Relaxed structures: amorphous SiO2/HfO2 with an oxide layer of 75% Ho and 25% Y

Each slab has the added oxide between SiO2 below and HfO2 above. Learned potentials melted, quenched and relaxed it. DFT then relaxed only its middle, for up to 12 steps.

A slab (Hf24Ho6O108Si24Y2), relaxed in r2SCAN:
164
Lattice="10.5 0 0 0 10.5 0 0 0 29" pbc="T T F"
O 5.676 0.878 5.123
O 5.989 3.707 5.255
O 4.788 8.552 5.339
O 7.83 5.786 5.531
O 5.156 6.067 5.886
Si 5.198 10.013 5.942
Si 5.959 2.256 6.005
Si 6.423 5.077 6.032
O -0.001 6.681 5.978
O 2.629 6.923 6.018
Si 4.192 7.309 6.245
O 2.158 2.069 6.4
O 1.403 4.589 6.395
Si 8.938 6.659 6.386
O 8.448 8.192 6.379
O 8.978 0.225 6.614
O 7.445 2.252 6.629
O 3.774 10.405 6.612
Si 1.363 6.176 6.718
O 10.113 2.678 6.921
O 6.44 9.789 6.964
O 4.737 2.256 7.106
Si 1.163 3.161 7.081
Si 3.377 1.341 7.196
Si 8.837 1.728 7.226
Si 8.029 9.513 7.171
O 6.666 4.734 7.626
O 4.245 7.67 7.843
O 8.926 6.031 7.896
O 1.363 6.406 8.346
O 6.693 7.176 8.467
O 1.645 3.34 8.637
Si 7.486 5.762 8.58
O 2.813 1.052 8.693
O 8.643 1.626 8.834
O 8.263 9.516 8.782
O 0.345 0.673 9.085
Si 5.213 7.354 9.083
Si 9.275 0.23 9.416
Si 1.543 1.769 9.357
Si 0.968 6.746 9.841
O 5.005 5.972 9.951
O 7.812 5.375 10.108
O 0.488 8.293 10.061
O 4.949 8.528 10.171
O 10.354 5.729 10.44
O 2.291 6.445 10.694
O 1.634 1.949 10.946
O 9.345 10.253 10.989
Si 8.909 6.025 11.133
O 4.853 0.258 11.317
O 8.843 7.642 11.277
Si 10.039 8.749 11.313
Si 5.381 5.746 11.538
Si 4.326 9.238 11.49
O 4.052 2.613 11.891
O 5.989 4.357 11.928
O 2.797 9.088 11.861
O 6.434 6.925 11.979
Si 2.467 2.721 12.068
O 1.911 4.24 12.141
Si 2.447 5.802 12.15
Si 5.095 1.438 12.363
O 4.016 5.958 12.46
O 6.649 1.702 12.576
O 8.879 5.342 12.592
O 0.178 8.838 12.767
O 4.977 8.751 12.972
Si 6.376 7.94 13.249
O 9.382 2.64 13.291
Y 7.446 3.693 13.288
O 1.509 6.4 13.309
O 7.633 8.935 13.438
Ho 8.57 0.634 13.455
O 2.059 2.173 13.542
Ho 0.056 4.426 13.829
O 4.474 1.059 13.897
Ho 2.49 8.391 13.898
Ho 9.496 8.117 14.505
Si 2.969 1.294 14.552
O 6.201 6.984 14.556
O 2.235 10.414 14.85
O 9.792 10.191 14.997
O 7.456 1.321 15.185
O 8.112 4.255 15.287
O 10.017 6.143 15.332
O 3.285 6.752 15.49
O 1.202 4.289 15.648
O 1.011 8.248 15.696
O 3.351 2.058 15.939
Ho 5.615 0.892 16.077
Hf 5.12 7.081 16.207
O 4.824 9.103 16.153
O 8.139 7.933 16.318
O 0.325 1.761 16.427
Hf 1.446 6.253 16.38
Hf 0.682 10.219 16.385
Hf 8.291 5.819 16.502
Y 8.531 2.552 16.757
Hf 1.867 2.982 17.034
O 6.322 5.636 17.048
O 6.381 2.38 17.451
O 9.286 4.568 17.685
O 2.601 4.755 17.661
O 2.629 10.329 17.747
O 9.673 9.963 17.796
O 6.225 10.365 17.993
Hf 7.822 8.811 18.115
O 0.728 6.578 18.209
O 3.432 7.318 18.235
Hf 4.257 9.118 18.19
O 5.965 7.864 18.27
O 1.333 2.17 18.829
O 8.414 7.04 18.802
O 8.433 1.97 18.963
Hf 6.346 1.455 19.225
O 4.424 1.951 19.281
Ho 6.286 5.892 19.331
Hf 9.726 5.587 19.41
Hf 2.658 5.796 19.369
Hf 9.763 0.594 19.517
Hf 2.717 0.918 19.548
O 4.396 5.005 19.919
O 8.116 9.943 19.91
O 7.976 4.724 20.013
O 0.987 4.792 20.026
O 4.264 9.898 19.979
O 1.016 10.212 20.023
O 2.719 0.778 21.605
O 6.219 0.782 21.606
O 9.711 0.783 21.606
O 2.72 6.028 21.604
O 6.217 6.031 21.604
O 9.711 6.032 21.605
O 2.724 3.503 21.796
O 6.224 3.505 21.802
O 9.723 3.507 21.802
O 2.724 8.753 21.798
O 6.224 8.756 21.802
O 9.722 8.757 21.802
Hf 0.973 4.619 22.088
Hf 4.473 4.62 22.089
Hf 7.972 4.622 22.091
Hf 0.974 9.869 22.089
Hf 4.475 9.87 22.09
Hf 7.972 9.873 22.093
Hf 2.724 2.033 23.189
Hf 6.223 2.035 23.192
Hf 9.722 2.036 23.191
Hf 2.724 7.282 23.187
Hf 6.224 7.283 23.19
Hf 9.722 7.286 23.19
O 0.97 0.74 23.559
O 4.474 0.74 23.561
O 7.969 0.743 23.566
O 0.976 3.181 23.615
O 4.471 3.182 23.616
O 7.974 3.185 23.617
O 0.97 5.99 23.557
O 4.473 5.989 23.56
O 7.968 5.992 23.564
O 0.976 8.431 23.614
O 4.473 8.431 23.616
O 7.975 8.434 23.618

A slab (Hf24Ho6O108Si24Y2), relaxed in r2SCAN:
164
Lattice="10.5 0 0 0 10.5 0 0 0 29" pbc="T T F"
O 8.543 4.627 5.236
O 1.223 1.496 5.267
O 0.797 4.043 5.26
O 10.306 6.548 5.258
O 5.775 4.204 5.497
O 3.434 2.932 5.552
O 0.224 9.252 5.596
Si 10.056 5 5.741
Si 1.808 2.898 5.876
Si 1.114 0.074 6.049
Si 7.151 4.893 6.06
O 6.842 6.506 6.092
O 2.092 7.518 6.088
Si 0.482 7.724 6.14
O 2.669 10.062 6.102
O 4.549 8.046 6.398
Si 4.738 3.371 6.454
Si 3.081 8.616 6.736
Si 5.918 7.465 7.029
O 5.706 2.26 7.225
O 0.391 0.531 7.417
O 10.038 4.964 7.372
O 1.788 3.089 7.514
O 7.397 4.171 7.507
O 6.677 8.809 7.511
O 8.363 1.619 7.602
O 4.088 4.281 7.651
O 0.072 7.45 7.716
Si 7.131 2.637 7.991
Si 9.507 0.617 8.224
O 5.611 6.534 8.322
O 2.691 8.867 8.301
O 8.942 9.605 8.329
Si 2.647 4.184 8.386
O 1.87 5.605 8.376
Si 0.286 5.98 8.396
Si 7.537 9.067 8.857
O 6.754 2.416 9.569
O 9.859 1.172 9.701
O 7.496 7.719 9.734
O 7.075 10.352 9.701
O 9.867 6.149 9.765
Si 3.471 8.824 9.754
O 2.947 3.809 9.939
Si 5.945 6.783 9.888
O 4.957 8.205 9.91
O 7.095 5.545 10.245
O 3.763 10.364 10.207
Si 7.01 1.185 10.611
O 1.761 1.567 10.561
Si 8.474 6.254 10.684
O 2.392 8.043 10.711
O 0.212 3.542 10.773
Si 0.192 1.891 10.856
Si 2.721 2.732 11.111
O 5.071 6.217 11.248
Si 4.362 0.408 11.605
O 8.153 1.675 11.6
O 4.13 2.065 11.62
O 5.976 0.517 11.736
O 9.034 5.114 11.835
O 1.275 5.876 11.803
Si 0.141 4.721 11.894
O 8.299 7.386 11.937
Si 1.95 7.355 12.094
O 10.498 1.413 12.396
O 2.276 3.27 12.594
Si 4.823 6.603 12.755
O 3.746 10.089 12.822
O 3.338 7.208 13.02
O 0.911 8.184 12.978
Ho 8.735 0.348 13.195
O 10.494 4.15 13.416
Si 7.72 7.494 13.423
O 5.995 7.665 13.411
Ho 8.409 4.036 13.822
O 4.942 5.331 13.775
Ho 4.034 3.276 13.883
O 8.484 8.735 14.116
O 7.731 1.942 14.266
Ho 0.78 2.345 14.29
O 7.825 6.119 14.339
O 4.744 1.4 14.612
O 10.341 0.347 14.717
Ho 4.385 9.604 14.748
Y 0.382 8.839 14.857
O 2.489 3.183 15.38
Hf 6.388 1.691 15.627
Y 5.998 5.998 15.65
O 9.622 3.421 15.663
O 6 3.754 15.69
O 2.437 9.177 15.672
O 6.242 10.195 15.843
O 5.12 7.843 16.325
O 0.493 7.803 17.295
O 7.521 2.439 17.429
Ho 2.676 3.788 17.386
O 4.54 2.348 17.457
Hf 9.302 3.857 17.512
O 7.599 5.103 17.491
O 4.461 5.16 17.487
O 7.867 7.789 17.508
O 0.653 4.826 17.582
Hf 2.321 9.139 17.636
Hf 6.153 9.085 17.558
O 0.635 10.325 17.627
O 4.178 10.051 17.666
O 7.95 10.299 17.679
Hf 5.972 3.699 17.98
Hf 9.472 8.972 18.083
O 2.614 7.464 18.722
O 2.372 2.199 18.829
O 9.674 2.291 18.778
Hf 4.265 1.066 19.036
Hf 0.737 6.265 18.973
Hf 7.751 1.166 19.096
Hf 4.248 6.343 19.134
Hf 7.732 6.438 19.089
O 5.868 7.533 19.061
Hf 0.769 1.1 19.175
O 6.045 10.294 19.443
O 6.012 2.304 19.482
O 9.402 5.05 19.464
O 2.5 5.087 19.545
O 9.538 7.54 19.455
O 6.018 5.035 19.592
O 2.449 10.249 19.563
O 9.502 10.322 19.652
O 0.733 0.944 21.212
O 4.239 0.94 21.207
O 7.744 0.941 21.207
O 0.742 6.196 21.221
O 4.248 6.195 21.212
O 7.743 6.194 21.216
O 0.74 3.67 21.41
O 4.243 3.667 21.398
O 7.742 3.666 21.407
O 0.738 8.916 21.413
O 4.239 8.915 21.406
O 7.742 8.913 21.408
Hf 2.493 4.786 21.696
Hf 5.993 4.784 21.695
Hf 9.49 4.785 21.702
Hf 2.489 10.033 21.695
Hf 5.991 10.029 21.689
Hf 9.489 10.033 21.696
Hf 0.739 2.197 22.796
Hf 4.241 2.198 22.788
Hf 7.739 2.193 22.793
Hf 0.74 7.449 22.806
Hf 4.242 7.446 22.799
Hf 7.74 7.446 22.802
O 2.488 0.905 23.163
O 5.991 0.901 23.158
O 9.486 0.902 23.169
O 2.494 3.346 23.218
O 5.988 3.343 23.219
O 9.488 3.345 23.226
O 2.499 6.154 23.171
O 5.992 6.151 23.172
O 9.489 6.153 23.178
O 2.49 8.597 23.226
O 5.99 8.595 23.222
O 9.488 8.597 23.23

A slab (Hf24Ho6O108Si24Y2), relaxed in r2SCAN:
164
Lattice="10.5 0 0 0 10.5 0 0 0 29" pbc="T T F"
O 4.267 8.167 5.211
O 4.216 2.88 5.339
O 5.078 5.465 5.264
O 3.462 0.288 5.454
O 1.594 2.156 5.733
O 9.48 2.924 5.651
O 6.843 3.628 5.703
O 1.657 8.867 5.85
Si 5.203 6.975 5.89
Si 3.172 1.799 6.01
Si 5.261 3.991 5.964
O 6.788 7.422 5.992
Si 3.259 9.254 5.961
O 10.28 0.239 6.086
O 8.656 5.58 6.173
O 9.494 8.159 6.222
Si 0.085 1.847 6.282
Si 8.335 3.964 6.278
Si 0.212 9.227 6.573
Si 8.275 7.118 6.654
O 4.516 6.729 7.33
O 3.715 9.208 7.531
O 3.427 1.845 7.621
O 4.916 3.97 7.576
O 0.013 2.103 7.883
O 8.313 3.641 7.858
O 0.502 9.185 8.191
O 8.092 7.309 8.274
Si 3.869 7.798 8.329
Si 4.4 2.756 8.55
Si 9.313 2.744 8.752
O 2.362 7.375 8.757
O 5.733 1.923 8.944
Si 1.014 8.078 9.269
O 8.346 1.656 9.503
O 10.347 6.958 9.491
Si 8.77 7.236 9.745
O 4.723 8.126 9.674
O 9.976 3.779 9.811
O 3.765 3.282 9.916
Si 6.896 2.176 10.025
O 6.96 3.775 10.081
O 5.384 5.841 10.399
O 1.239 8.832 10.647
O 8.07 6.07 10.668
O 8.579 8.551 10.677
Si 6.732 5.133 10.85
Si 4.607 7.163 10.994
O 1.62 3.404 11.245
Si 0.077 3.852 11.302
Si 3.188 3.337 11.415
O 3.091 6.979 11.372
O 6.556 1.663 11.537
O 9.826 2.687 12.14
O 0.016 5.271 12.095
Si 8.786 9.082 12.216
Si 1.109 9.336 12.157
O 2.171 0.032 12.285
O 3.735 2.087 12.328
O 10.123 9.99 12.29
O 3.71 4.514 12.366
O 6.751 4.777 12.423
O 5.428 7.576 12.351
O 4.859 10.333 12.405
O 7.472 9.916 12.618
Si 6.319 0.506 12.674
Si 3.511 0.573 12.936
Ho 2.081 6.054 12.915
Ho 8.482 5.787 13.263
O 9.017 7.902 13.305
O 1.306 8.204 13.303
Y 5.361 3.534 13.604
Si 9.883 2.671 13.762
Si 5.208 7.396 13.966
O 6.188 1.248 14.137
O 9.099 1.362 14.257
O 9.171 4.034 14.261
O 3.928 6.429 14.348
O 0.874 2.879 14.422
O 3.405 0.65 14.539
O 6.56 6.648 14.491
O 5.074 8.742 14.799
O 1.354 6.066 15.073
Ho 10.478 7.935 15.157
O 3.963 3.566 15.319
O 6.604 4.09 15.338
O 8.956 6.235 15.527
Y 2.335 2.131 15.827
Ho 5.327 10.481 15.834
Ho 10.473 4.644 15.984
Hf 8.598 1.008 16.121
O 9.689 9.8 16.119
Hf 3.15 5.889 16.244
Hf 7.096 5.934 16.297
O 9.643 2.665 16.631
Hf 5.401 3.339 16.796
O 4.198 1.531 16.948
O 5.024 5.4 17.035
O 7.246 10.088 16.961
O 6.957 1.984 17.157
O 2.029 4.304 17.191
O 2.805 7.493 17.183
O 10.38 7.659 17.399
O 7.286 7.537 17.598
O 1.732 1.105 17.765
O 7.214 4.505 17.874
Hf 8.959 8.977 17.876
O 10.061 4.816 18.208
O 9.027 0.872 18.343
Hf 8.846 3.205 18.388
O 5.144 10.362 18.815
Hf 3.554 1.163 18.855
O 4.934 3.028 18.866
Ho 1.531 7.98 18.899
Hf 6.915 0.78 18.954
Hf 1.271 4.293 19.186
O 10.344 9.425 19.287
Hf 0.529 0.793 19.372
Hf 6.267 7.769 19.355
Hf 5.898 4.734 19.456
O 4.876 6.406 19.485
O 10.37 2.723 19.614
O 2.041 6.03 19.734
O 7.6 9.462 19.662
O 2.424 10.032 19.692
O 2.441 2.618 19.794
O 7.479 2.628 19.802
O 7.423 6.218 19.85
O 1.105 0.922 21.411
O 6.355 0.919 21.411
O 1.105 4.42 21.412
O 6.353 4.422 21.413
O 1.105 7.922 21.41
O 6.355 7.917 21.41
O 3.633 0.922 21.612
O 8.885 0.918 21.61
O 3.633 4.424 21.611
O 8.883 4.416 21.612
O 3.634 7.922 21.609
O 8.883 7.919 21.608
Hf 2.522 2.672 21.895
Hf 7.772 2.667 21.896
Hf 2.522 6.173 21.896
Hf 7.772 6.168 21.895
Hf 2.522 9.671 21.895
Hf 7.773 9.67 21.895
Hf 5.108 0.92 22.998
Hf 10.361 0.917 22.998
Hf 5.107 4.421 22.999
Hf 10.359 4.416 22.998
Hf 5.11 7.92 22.997
Hf 10.358 7.918 22.997
O 1.156 2.669 23.368
O 3.962 2.674 23.424
O 6.403 2.669 23.367
O 9.215 2.667 23.423
O 1.156 6.171 23.369
O 3.965 6.174 23.422
O 6.407 6.173 23.37
O 9.216 6.168 23.42
O 1.156 9.669 23.368
O 3.964 9.67 23.422
O 6.405 9.672 23.367
O 9.215 9.668 23.422

A slab (Hf24Ho6O108Si24Y2), relaxed in r2SCAN:
164
Lattice="10.5 0 0 0 10.5 0 0 0 29" pbc="T T F"
O 6.141 0.869 5.091
O 4.824 8.987 5.212
O 6.362 3.542 5.318
O 5.346 5.989 5.269
O 8.602 1.873 5.378
O 3.577 0.885 5.711
Si 7.016 2.098 5.718
Si 4.957 0.007 5.819
O 10.083 3.88 5.841
O 0.947 1.643 5.852
O 1.465 5.712 5.946
O 9.335 6.486 5.902
Si 5.143 7.518 5.879
Si 9.977 2.309 6.187
Si 5.979 4.816 6.248
Si 10.425 5.354 6.397
O 6.708 7.78 6.359
Si 2.174 0.802 6.532
O 1.809 9.721 6.504
O 3.753 7.246 6.742
Si 7.979 6.825 6.777
O 7.331 5.355 6.967
Si 2.366 6.455 7.096
O 6.782 2.084 7.331
O 5.356 10.391 7.417
O 5.014 4.557 7.528
O 1.222 7.476 7.642
O 9.706 1.882 7.733
Si 1.21 9.049 7.851
O 10.347 5.186 8.013
O 2.41 1.189 8.128
O 8.545 7.534 8.097
O 10.334 9.829 8.127
Si 6.513 0.741 8.188
O 2.702 5.34 8.223
O 7.905 10.429 8.206
Si 9.359 0.531 8.568
Si 4.13 4.897 8.844
O 2.089 9.452 9.221
Si 2.374 0.522 9.591
O 6.021 1.33 9.581
O 4.087 3.421 9.566
Si 10.292 4.992 9.598
Si 8.361 7.276 9.718
O 4.674 6.021 9.858
O 10.191 3.431 9.995
O 9.246 0.946 10.108
O 8.956 5.796 10.084
O 6.82 7.402 10.183
Si 4.787 2.131 10.288
O 3.701 0.894 10.412
O 1.104 5.561 10.364
O 1.232 1.249 10.501
O 9.251 8.32 10.646
Si 10.315 1.995 10.688
Si 5.51 6.827 11.001
O 4.627 8.116 11.569
O 5.369 2.564 11.694
Si 1.33 5.784 11.961
O 9.946 2.131 12.249
Si 9.753 8.094 12.182
O 5.989 5.934 12.257
O 0.56 7.173 12.284
O 2.791 5.751 12.56
O 0.503 4.564 12.672
O 8.551 7.456 13.1
Si 4.259 8.692 13.057
O 10.104 9.368 13.182
Si 10.417 3.246 13.314
Y 5.689 1.617 13.466
O 2.778 9.213 13.503
O 5.2 9.964 13.552
Ho 6.848 6.459 14.084
O 4.803 7.506 14.121
O 1.052 2.414 14.174
O 9.138 3.719 14.18
Ho 1.234 10.452 14.347
Y 3.701 5.316 14.45
O 4.434 3 14.459
Hf 9.1 8.451 14.935
O 7.098 2.335 15.069
O 7.182 8.457 15.289
Si 8.486 3.027 15.522
O 9.294 6.685 15.675
O 5.686 5.323 15.763
Ho 5.202 9.074 15.75
O 2.78 6.594 15.917
O 10.218 9.795 15.867
O 9.657 2.056 16.08
O 2.166 0.888 16.249
Hf 1.313 2.79 16.162
Ho 5.275 2.895 16.364
O 2.981 3.927 16.476
O 5.531 0.525 16.558
O 8.153 4.214 16.573
O 0.521 4.553 16.77
Hf 9.401 5.638 17.376
Hf 2.207 5.668 17.488
O 5.171 7.848 17.552
Hf 5.881 5.912 17.663
Ho 9.657 0.49 17.76
O 0.798 2.088 18.04
O 0.537 6.839 18.011
O 7.715 6.655 18.059
O 7.573 1.468 18.159
O 4.171 2.036 18.161
Hf 2.47 0.773 18.353
O 4.039 5.787 18.542
Hf 5.709 0.578 18.582
O 6.122 4.066 18.56
O 1.021 9.953 18.721
O 9.089 9.159 18.774
O 3.864 9.909 18.775
O 9.311 4.254 19.116
O 1.99 4.457 19.303
Hf 4.33 8.028 19.449
Hf 7.71 2.937 19.51
Hf 0.495 8.183 19.501
Ho 4.047 3.658 19.62
Hf 7.7 8.029 19.6
O 6.216 9.421 19.553
Hf 0.517 3.229 19.683
O 2.411 7.492 19.941
O 9.414 1.816 20.068
O 2.32 1.876 20.093
O 5.94 1.92 20.132
O 5.924 6.881 20.076
O 9.42 7.045 20.181
O 0.658 3.025 21.729
O 4.151 3.027 21.727
O 7.659 3.024 21.725
O 0.657 8.274 21.724
O 4.152 8.276 21.723
O 7.659 8.274 21.721
O 0.661 0.498 21.918
O 4.159 0.501 21.917
O 7.661 0.499 21.919
O 0.662 5.746 21.919
O 7.661 5.748 21.913
O 4.159 5.75 21.918
Hf 2.409 1.619 22.211
Hf 5.911 1.616 22.209
Hf 9.412 1.616 22.211
Hf 2.409 6.867 22.21
Hf 5.912 6.866 22.205
Hf 9.412 6.865 22.206
Hf 0.661 4.281 23.312
Hf 4.16 4.284 23.31
Hf 7.662 4.282 23.306
Hf 0.66 9.529 23.308
Hf 4.159 9.533 23.308
Hf 7.661 9.529 23.306
O 2.411 0.182 23.737
O 5.91 0.18 23.736
O 9.411 0.179 23.738
O 2.409 2.991 23.683
O 5.909 2.992 23.677
O 9.411 2.989 23.681
O 2.412 5.433 23.739
O 5.913 5.432 23.733
O 9.409 5.431 23.735
O 2.407 8.241 23.679
O 5.91 8.24 23.673
O 9.409 8.238 23.676

A slab (Hf24Ho6O108Si24Y2), relaxed in r2SCAN:
164
Lattice="10.5 0 0 0 10.5 0 0 0 29" pbc="T T F"
O 1.266 4.502 5.124
O 0.423 7.21 5.233
O 9.204 5.132 5.301
O 2.024 1.841 5.45
O 6.231 4.824 5.489
O 1.295 9.807 5.517
O 7.524 7.031 5.558
O 6.347 9.361 5.639
Si 0.225 5.643 5.689
O 9.134 9.117 5.672
O 3.734 3.728 5.833
Si 7.704 5.474 5.896
Si 2.143 3.384 5.953
Si 0.193 8.676 5.957
O 3.873 10.435 6.041
Si 7.675 8.526 6.119
Si 2.305 0.413 6.183
Si 4.957 4.532 6.518
Si 5.14 9.681 6.714
O 4.251 5.845 7.156
O 0.579 5.734 7.283
O 7.866 5.01 7.444
O 1.551 3.405 7.495
O 4.654 8.32 7.454
O 0.396 8.59 7.549
O 5.615 3.677 7.734
O 7.579 8.41 7.745
O 2.048 0.667 7.767
O 5.914 10.472 7.916
O 7.849 2.363 8.184
Si 4.088 7.032 8.243
Si 7.139 3.821 8.264
Si 1.022 4.642 8.407
O 2.556 7.418 8.594
Si 7.001 9.549 8.739
Si 1.189 8.236 8.897
O 10.349 1.407 9.023
Si 1.326 0.738 9.225
O 2.318 5.011 9.225
O 8.183 0.014 9.268
Si 8.748 1.526 9.299
O 10.229 4.716 9.436
O 4.828 6.707 9.643
O 1.17 9.646 9.723
O 7.09 4.373 9.762
O 0.517 7.247 10.041
O 6.456 8.753 10.022
O 2.183 1.411 10.422
O 8.55 2.211 10.746
Si 10.453 5.748 10.717
Si 5.625 7.595 10.791
Ho 3.107 4.504 11.068
Si 6.591 4.777 11.216
O 6.644 6.419 11.389
O 5.226 4.08 11.617
O 9.312 6.45 11.588
O 0.91 4.858 11.688
O 4.779 8.236 11.931
Y 0.189 8.671 11.979
Si 8.14 2.612 12.246
O 7.731 4.21 12.284
O 9.784 0.07 12.438
Hf 2.689 1.01 12.388
O 3.447 5.828 12.645
O 2.129 9.615 12.554
O 2.871 3.104 12.741
O 6.978 1.655 12.766
O 4.518 0.729 13.076
O 9.433 2.565 13.264
O 1.22 7.162 13.289
Ho 8.009 6.559 13.405
Y 3.324 7.775 13.445
Si 10.123 1.05 13.614
O 1.165 1.553 13.667
Ho 0.985 3.906 13.667
O 9.483 8.131 13.802
Si 5.876 1.127 13.866
Ho 4.476 4.345 13.852
O 6.012 5.901 14.012
Si 0.139 7.209 14.503
O 9.881 5.69 14.606
O 6.515 10.443 14.739
O 5.519 2.452 14.783
O 9.668 0.7 15.143
O 2.279 4.614 15.189
O 3.833 6.694 15.44
O 7.414 7.733 15.513
O 0.844 7.768 15.805
Hf 5.929 6.491 15.94
O 7.087 4.785 16.138
Si 3.183 5.412 16.238
Si 9.553 1.796 16.334
O 8.141 2.538 16.288
O 0.181 3.016 16.267
O 4.549 4.48 16.3
Hf 6.906 9.539 16.496
Ho 9.136 4.737 16.559
Hf 6.162 2.999 16.682
O 5.282 8.404 16.791
O 6.108 0.945 17.274
O 2.53 5.959 17.629
O 2.311 0.838 17.819
O 9.925 1.275 17.811
O 9.803 6.358 17.785
Ho 1 7.718 17.916
O 8.375 9.645 17.878
O 5.889 6.225 18.032
Hf 1.251 2.447 18.237
O 5.831 3.146 18.713
O 2.91 3.454 18.686
O 8.183 4.321 18.673
Hf 4.842 7.908 18.706
O 3.006 8.606 18.748
O 0.508 4.094 19.234
O 5.893 9.428 19.153
Hf 9.408 0.031 19.319
Hf 5.942 0.936 19.291
O 0.515 9.346 19.256
Hf 6.37 4.978 19.482
Hf 2.376 10.381 19.505
Hf 2.421 5.104 19.55
Hf 9.538 5.5 19.559
O 4.101 1.024 20.038
O 7.804 1.162 20.022
O 0.81 1.317 19.966
O 4.263 6.21 19.976
O 0.887 6.517 19.973
O 7.74 6.388 20.097
O 2.505 5.188 21.661
O 6.008 5.18 21.664
O 9.505 5.183 21.661
O 2.5 10.434 21.66
O 6.006 10.431 21.666
O 9.496 10.434 21.664
O 2.503 7.711 21.846
O 2.505 2.458 21.862
O 6.005 2.455 21.869
O 9.503 2.459 21.865
O 6.002 7.704 21.854
O 9.5 7.708 21.851
Hf 0.751 6.593 22.139
Hf 4.251 6.591 22.144
Hf 7.752 6.589 22.144
Hf 0.752 1.344 22.15
Hf 4.253 1.344 22.156
Hf 7.754 1.341 22.157
Hf 2.505 3.93 23.247
Hf 9.507 3.929 23.249
Hf 2.501 9.174 23.24
Hf 6.003 9.172 23.244
Hf 9.501 9.173 23.243
Hf 6.007 3.926 23.251
O 0.754 5.219 23.612
O 4.252 5.218 23.616
O 7.757 5.217 23.619
O 0.748 10.463 23.615
O 4.248 10.462 23.619
O 7.75 10.461 23.624
O 0.756 2.778 23.678
O 4.254 2.778 23.683
O 7.756 2.776 23.685
O 0.753 8.023 23.666
O 4.249 8.022 23.67
O 7.752 8.02 23.671

A slab (Hf24Ho6O108Si24Y2), relaxed in r2SCAN:
164
Lattice="10.5 0 0 0 10.5 0 0 0 29" pbc="T T F"
O 4.432 2.27 5.084
O 1.666 3.479 5.201
O 6.175 0.134 5.37
O 9.395 3.806 5.428
O 7.003 2.709 5.502
Si 5.783 1.675 5.811
Si 3.135 2.977 5.817
O 8.606 9.774 5.753
O 7.207 5.324 6.044
O 6.801 7.912 6.026
O 0.163 8.031 6.076
Si 0.353 3.848 6.153
Si 7.929 3.869 6.155
Si 7.053 9.508 6.196
O 0.58 0.2 6.31
O 3.737 4.37 6.382
O 2.503 6.864 6.529
Si 10.016 9.482 6.493
O 2.725 1.775 6.823
O 0.433 5.36 6.769
Si 6.63 6.561 6.931
Si 0.928 6.899 6.982
Si 3.577 5.791 7.128
O 5.041 6.431 7.22
Si 1.262 1.297 7.312
O 0.365 2.667 7.299
O 5.627 1.62 7.446
O 8.175 3.65 7.741
O 6.676 9.743 7.769
O 9.646 9.429 8.061
O 7.392 6.573 8.376
Si 6.426 0.661 8.504
O 0.65 7.372 8.537
O 2.892 5.455 8.56
O 1.536 0.612 8.741
O 7.923 1.244 8.766
Si 8.164 2.82 9.098
Si 10.182 8.463 9.242
O 0.965 4.527 9.808
Si 2.545 4.615 9.848
O 5.724 0.446 9.938
Si 7.91 6.653 9.907
O 6.957 3.448 10.002
O 9.451 2.954 10.077
O 3.323 3.171 10.053
O 9.005 5.459 10.066
O 8.891 7.953 10.055
Si 1.255 0.173 10.296
O 0.63 9.166 10.312
Si 10.067 4.386 10.542
O 2.772 0.017 10.828
O 6.788 6.619 11.014
O 0.28 0.965 11.27
O 3.094 5.136 11.339
Si 6.106 0.336 11.525
Si 6.838 3.238 11.597
Si 3.757 3.566 11.596
O 7.154 1.62 11.827
O 5.304 3.466 11.93
O 6.884 9.557 12.038
O 10.364 4.57 12.151
Si 3.432 10.156 12.232
O 4.742 0.656 12.356
O 3.936 8.641 12.449
Ho 9.126 0.723 12.588
O 7.838 4.026 12.588
Ho 5.9 7.553 12.723
O 2.87 3.041 12.805
Si 9.332 3.97 13.327
O 4.676 5.517 13.521
O 2.425 10.453 13.482
O 9.719 2.467 13.628
Ho 2.309 5.198 13.662
O 1.45 7.13 13.874
O 9.236 9.53 14.01
Ho 9.764 7.382 14.089
O 7.529 7.219 14.229
O 9.491 5.07 14.518
Ho 2.7 1.855 14.614
Ho 2.977 8.557 14.597
O 7.634 0.948 14.719
O 5.042 8.055 14.881
Si 4.87 4.867 14.99
O 4.665 3.209 15.147
O 1.679 3.74 15.2
Si 8.475 10.217 15.32
O 4.043 0.428 15.682
O 3.502 5.489 15.685
O 6.176 5.32 15.84
Hf 6.553 7.528 15.924
Y 5.956 1.503 16.037
O 10.059 7.501 16.192
O 7.424 9.34 16.224
O 9.768 0.06 16.258
O 2.044 9.225 16.426
Y 9.649 5.262 16.733
Hf 2.65 4.117 16.957
O 2.167 2.079 17.169
Hf 0.199 9.186 17.221
O 1.256 5.513 17.449
O 7.958 4.023 17.47
Hf 3.136 0.163 17.558
O 7.905 6.571 17.566
O 5.262 6.955 17.656
O 7.802 1.348 17.838
O 4.876 1.313 17.924
O 4.564 4.003 17.89
Hf 6.262 5.109 18.014
O 1.173 0.078 18.394
O 3.858 9.234 18.666
O 10.262 3.61 18.807
O 9.289 8.958 18.767
Hf 1.129 1.962 19.108
Hf 8.307 2.866 19.078
O 2.347 3.742 19.141
Hf 7.908 10.431 19.264
Hf 4.757 2.526 19.422
Hf 1.3 5.41 19.441
Hf 8.209 7.345 19.354
Hf 4.755 7.753 19.382
O 6.697 8.815 19.392
O 6.493 3.682 19.509
O 9.643 1.26 19.811
O 2.996 1.379 19.828
O 6.452 6.312 19.842
O 9.949 6.344 19.786
O 2.958 6.522 19.812
O 6.469 1.213 19.965
O 1.182 4.91 21.497
O 4.681 4.913 21.495
O 8.19 4.912 21.497
O 1.183 10.161 21.496
O 4.684 10.164 21.496
O 8.19 10.16 21.497
O 1.182 2.189 21.692
O 4.679 2.192 21.689
O 8.18 2.189 21.694
O 1.179 7.438 21.696
O 4.678 7.44 21.692
O 8.176 7.438 21.695
Hf 2.93 1.077 21.98
Hf 6.429 1.079 21.981
Hf 9.931 1.075 21.98
Hf 2.928 6.328 21.981
Hf 6.427 6.327 21.983
Hf 9.928 6.326 21.983
Hf 1.182 3.662 23.081
Hf 4.679 3.663 23.08
Hf 8.183 3.662 23.081
Hf 1.18 8.913 23.082
Hf 4.679 8.913 23.081
Hf 8.18 8.912 23.081
O 2.932 2.517 23.506
O 6.428 2.517 23.505
O 9.931 2.516 23.504
O 2.929 4.958 23.454
O 6.431 4.956 23.451
O 9.932 4.957 23.456
O 2.93 7.768 23.507
O 6.425 7.766 23.509
O 9.927 7.766 23.506
O 2.929 10.208 23.452
O 6.431 10.207 23.451
O 9.931 10.206 23.454
